Relaxed surfaces of LiCuRhSb (P4/nmm)

Miller indices refer to the conventional cell with roughly a = 4.2 Å, c = 6.3 Å. A slab's termination, or an adsorbate's site, needn't be the most stable one. Unless it was free, the lattice is the bulk crystal's, which may come from another functional.

A (101) slab (8 Cu, 8 Li, 8 Rh and 8 Sb atoms), relaxed in PBEsol with the first 10 atoms held:
32
Lattice="4.3156 0 0 0 7.5383 0 0 0 28.5272" pbc="T T F"
Sb 1.079 0.709 12.492
Sb 3.237 4.485 12.497
Cu 3.237 1.979 13.379
Rh 1.079 5.748 13.379
Li 1.079 3.222 14.247
Li 3.237 7.039 14.28
Cu 1.079 0.744 15.148
Rh 3.237 4.513 15.148
Sb 3.237 2.014 16.035
Sb 1.079 5.776 16.03
Li 1.079 0.584 7.234
Sb 1.079 3.31 7.385
Rh 3.237 2.114 8.383
Cu 1.079 5.551 8.554
Sb 3.237 7.071 8.853
Cu 3.237 4.474 9.661
Rh 1.079 0.547 9.906
Cu 1.079 3.11 9.854
Li 3.237 2.034 10.863
Li 1.079 5.536 10.913
Rh 3.237 6.962 11.575
Rh 1.079 3.3 16.952
Li 3.237 4.726 17.614
Li 1.079 0.689 17.665
Rh 3.237 2.176 18.621
Cu 3.237 7.152 18.673
Cu 1.079 5.788 18.866
Sb 1.079 3.191 19.674
Cu 3.237 4.71 19.973
Rh 1.079 0.609 20.144
Sb 3.237 6.952 21.142
Li 3.237 2.139 21.293

A (101) slab (8 Cu, 8 Li, 8 Rh and 8 Sb atoms), relaxed in PBEsol with the first 12 atoms held:
32
Lattice="4.3156 0 0 0 7.5383 0 0 0 27.6258" pbc="T T F"
Sb 1.079 0.709 11.591
Sb 3.237 4.485 11.596
Cu 3.237 1.979 12.478
Rh 1.079 5.748 12.478
Li 1.079 3.222 13.345
Li 3.237 7.039 13.379
Cu 1.079 0.744 14.247
Rh 3.237 4.513 14.247
Sb 3.237 2.014 15.134
Sb 1.079 5.776 15.129
Rh 1.079 3.278 16.016
Cu 3.237 7.047 16.016
Cu 3.237 4.466 7.443
Cu 1.079 5.699 7.403
Rh 3.237 1.869 7.483
Sb 1.079 3.125 8.074
Sb 3.237 6.934 8.062
Rh 1.079 0.565 8.963
Li 1.079 5.566 9.837
Li 3.237 2.047 9.889
Cu 1.079 3.191 10.743
Rh 3.237 6.992 10.713
Li 1.079 0.724 16.709
Li 3.237 4.494 16.85
Rh 3.237 1.942 17.721
Cu 1.079 5.675 17.734
Sb 1.079 3.116 18.764
Sb 3.237 6.817 18.878
Rh 1.079 0.568 19.083
Cu 3.237 4.308 19.331
Li 3.237 1.72 20.36
Li 1.079 5.635 20.385

A (112) slab (10 Cu, 10 Li, 10 Rh and 10 Sb atoms), relaxed in PBEsol with the first 8 atoms held:
40
Lattice="6.1032 0 0 0 8.6862 0 0 0 23.0666" pbc="T T F"
Cu 1.526 0.11 11.533
Cu 4.577 0.11 11.533
Sb 0 2.284 11.536
Li 3.052 2.26 11.513
Rh 1.526 4.453 11.533
Rh 4.577 4.453 11.533
Sb 0 6.621 11.53
Li 3.052 6.645 11.554
Sb 0 2.618 6.751
Li 3.052 2.624 6.924
Li 3.052 7.078 7.003
Sb 0 7.071 7.136
Rh 1.421 0.542 7.484
Rh 4.682 0.542 7.484
Cu 1.256 4.778 7.485
Cu 4.848 4.778 7.485
Cu 1.324 2.622 9.158
Cu 4.779 2.622 9.158
Rh 1.526 6.834 9.334
Rh 4.577 6.834 9.334
Sb 3.052 0.358 9.413
Sb 3.052 4.645 9.356
Li 0 0.319 9.516
Li 0 4.716 9.546
Li 0 4.189 13.521
Li 0 8.586 13.551
Rh 1.526 2.072 13.733
Rh 4.577 2.072 13.733
Sb 3.052 4.261 13.711
Sb 3.052 8.548 13.654
Cu 1.324 6.283 13.909
Cu 4.779 6.283 13.909
Cu 1.256 4.127 15.582
Cu 4.848 4.127 15.582
Rh 1.421 8.363 15.582
Rh 4.682 8.363 15.582
Sb 0 1.834 15.931
Li 3.052 1.828 16.063
Li 3.052 6.281 16.143
Sb 0 6.288 16.316

A (001) slab (6 Cu, 6 Li, 6 Rh and 6 Sb atoms), relaxed in PBEsol with the first 12 atoms held:
24
Lattice="4.3156 0 0 0 4.3156 0 0 0 31.3661" pbc="T T F"
Cu 3.237 1.079 11.835
Cu 1.079 3.237 11.835
Sb 1.079 1.079 13.384
Li 3.237 3.237 13.351
Rh 3.237 1.079 14.925
Rh 1.079 3.237 14.925
Li 1.079 1.079 16.5
Sb 3.237 3.237 16.466
Cu 3.237 1.079 18.015
Cu 1.079 3.237 18.015
Li 3.237 3.237 19.531
Sb 1.079 1.079 19.565
Li 3.237 3.237 7.049
Sb 1.079 1.079 7.195
Rh 3.237 1.079 8.715
Rh 1.079 3.237 8.715
Li 1.079 1.079 10.311
Sb 3.237 3.237 10.267
Rh 3.237 1.079 21.085
Rh 1.079 3.237 21.085
Li 1.079 1.079 22.693
Sb 3.237 3.237 22.678
Cu 3.237 1.079 24.121
Cu 1.079 3.237 24.121

A (113) slab (14 Cu, 14 Li, 14 Rh and 14 Sb atoms), relaxed in PBEsol with the first 20 atoms held:
56
Lattice="6.1032 0 0 3.0516 11.0459 0 0 0 25.89" pbc="T T F"
Rh 4.577 7.717 11.036
Rh 7.629 7.717 11.036
Sb 6.103 9.843 11.459
Li 3.052 9.862 11.487
Cu 1.526 0.929 11.89
Cu 4.577 0.929 11.89
Li 6.103 3.042 12.293
Sb 3.052 3.061 12.32
Rh 1.526 5.188 12.744
Rh 4.577 5.188 12.744
Sb 3.052 7.314 13.167
Li 6.103 7.333 13.195
Cu 4.577 9.446 13.597
Cu 7.629 9.446 13.597
Li 3.052 0.513 14
Sb 6.103 0.532 14.028
Rh 1.526 2.658 14.451
Rh 4.577 2.658 14.451
Li 3.052 4.804 14.902
Sb 6.103 4.785 14.874
Li 3.052 10.918 7.123
Sb 6.103 10.893 7.306
Sb 3.052 4.019 7.572
Li 6.103 4.066 7.761
Rh 1.602 1.883 7.929
Rh 4.501 1.883 7.929
Li 6.103 8.127 8.716
Cu 1.778 5.955 8.758
Cu 4.325 5.955 8.758
Sb 3.052 8.23 8.876
Rh 4.566 10.303 9.367
Rh 7.64 10.303 9.367
Sb 6.103 1.444 9.842
Li 3.052 1.378 9.916
Cu 1.747 3.645 9.973
Cu 4.356 3.645 9.973
Sb 6.103 5.578 10.603
Li 3.052 5.64 10.808
Li 3.052 8.823 15.617
Sb 6.103 9.008 15.738
Rh 1.536 0.123 16.131
Rh 4.567 0.123 16.131
Cu 4.853 6.641 16.103
Cu 7.354 6.641 16.103
Li 6.103 2.259 16.383
Sb 3.052 2.273 16.619
Cu 1.302 4.341 17.265
Cu 4.801 4.341 17.265
Rh 4.46 8.676 17.691
Rh 7.746 8.676 17.691
Sb 3.052 6.408 17.937
Sb 3.052 10.809 18.287
Cu 1.193 2.134 18.403
Cu 4.911 2.134 18.403
Li 6.103 10.708 18.432
Li 6.103 6.634 18.525

A (103) slab (12 Cu, 12 Li, 12 Rh and 12 Sb atoms), relaxed in PBEsol with the first 18 atoms held:
48
Lattice="4.3156 0 0 0 14.3465 0 0 0 25.4875" pbc="T T F"
Sb 3.237 4.304 10.888
Sb 1.079 11.473 10.881
Rh 3.237 6.915 11.349
Cu 1.079 14.088 11.349
Li 1.079 2.342 11.788
Li 3.237 9.541 11.841
Rh 1.079 4.968 12.279
Cu 3.237 12.141 12.279
Sb 3.237 0.409 12.748
Sb 1.079 7.579 12.74
Rh 3.237 3.02 13.209
Cu 1.079 10.194 13.209
Li 1.079 12.794 13.647
Li 3.237 5.646 13.7
Rh 1.079 1.073 14.138
Cu 3.237 8.246 14.138
Sb 1.079 3.684 14.599
Sb 3.237 10.861 14.607
Sb 3.237 12.143 7.249
Cu 1.079 5.195 7.661
Li 3.237 3.061 7.876
Rh 3.237 0.218 8.036
Li 1.079 10.089 7.952
Cu 3.237 5.574 8.649
Rh 1.079 12.721 8.604
Sb 1.079 1.124 8.974
Sb 3.237 8.156 9.016
Cu 1.079 3.733 9.507
Rh 3.237 10.77 9.484
Li 1.079 6.321 9.912
Li 3.237 13.37 10.114
Cu 3.237 1.706 10.379
Rh 1.079 8.892 10.414
Cu 1.079 6.282 15.109
Rh 3.237 13.443 15.073
Li 1.079 8.965 15.373
Li 3.237 1.668 15.575
Cu 3.237 4.255 15.981
Rh 1.079 11.565 16.004
Sb 3.237 6.864 16.513
Sb 1.079 14.179 16.472
Cu 1.079 2.414 16.839
Rh 3.237 9.614 16.883
Rh 1.079 7.77 17.452
Li 3.237 12.245 17.536
Li 1.079 4.928 17.612
Cu 3.237 2.793 17.826
Sb 1.079 10.192 18.238
